Relaxed structures: Fm-3m Al(111) on Fm-3m Rb2Se(111)

4 cells of Al(111) on 1 of Rb2Se(111), with [1-10] along [10-1]; the film is strained by +0.5% and +0.5% in the plane and −0.2% along its normal. The learned potential PET-MAD placed the film on the substrate, for up to three pairs of terminations. DFT then relaxed up to 6 Å on each side of the interface, with the rest of the substrate held and the rest of the film rigid, and the same atoms of each slab alone.

The interface (Al24Rb8Se4), relaxed in r2SCAN+rVV10:
36
Lattice="5.6517 0 0 -2.8258 4.8945 0 0 0 43.2" pbc="T T F"
Rb -0.002 3.27 6.632
Se -0.003 0.01 7.804
Rb 2.827 1.638 9.011
Rb 0 0 11.306
Se 2.826 1.632 12.46
Rb 0 3.263 13.614
Rb 2.826 1.632 15.921
Se 0 3.263 17.074
Rb 0 0 18.228
Rb -0.01 3.314 20.666
Se -0.01 0.056 21.609
Rb 2.815 1.689 22.088
Al -0.009 0.071 24.325
Al 2.829 0.055 25.103
Al -1.398 2.522 25.1
Al 1.398 2.525 25.124
Al -0.002 1.69 27.378
Al 2.823 1.707 27.38
Al -1.426 4.16 27.382
Al 1.426 4.164 27.378
Al 1.422 0.886 29.684
Al 4.248 0.886 29.684
Al 0.009 3.333 29.684
Al 2.835 3.333 29.684
Al 0.009 0.07 31.976
Al 2.835 0.07 31.976
Al -1.404 2.517 31.976
Al 1.422 2.517 31.976
Al 0.011 1.698 34.264
Al 2.837 1.698 34.264
Al -1.402 4.145 34.264
Al 1.424 4.145 34.264
Al 1.42 0.877 36.576
Al 4.246 0.877 36.576
Al 0.007 3.324 36.576
Al 2.833 3.324 36.576

The strained slab of Fm-3m Al(111) alone (Al24), relaxed in r2SCAN+rVV10:
24
Lattice="5.6517 0 0 -2.8258 4.8945 0 0 0 25.6" pbc="T T F"
Al -0.005 0.09 7.054
Al 2.821 0.09 7.054
Al -1.417 2.538 7.054
Al 1.408 2.538 7.054
Al -0.003 1.72 9.367
Al 2.823 1.72 9.367
Al -1.416 4.167 9.367
Al 1.41 4.167 9.367
Al 1.407 0.904 11.655
Al 4.233 0.904 11.655
Al -0.006 3.351 11.655
Al 2.82 3.351 11.655
Al -0.006 0.088 13.946
Al 2.82 0.088 13.946
Al -1.419 2.536 13.946
Al 1.407 2.536 13.946
Al -0.005 1.716 16.234
Al 2.821 1.716 16.234
Al -1.418 4.163 16.234
Al 1.408 4.163 16.234
Al 1.405 0.895 18.546
Al 4.231 0.895 18.546
Al -0.008 3.343 18.546
Al 2.818 3.343 18.546
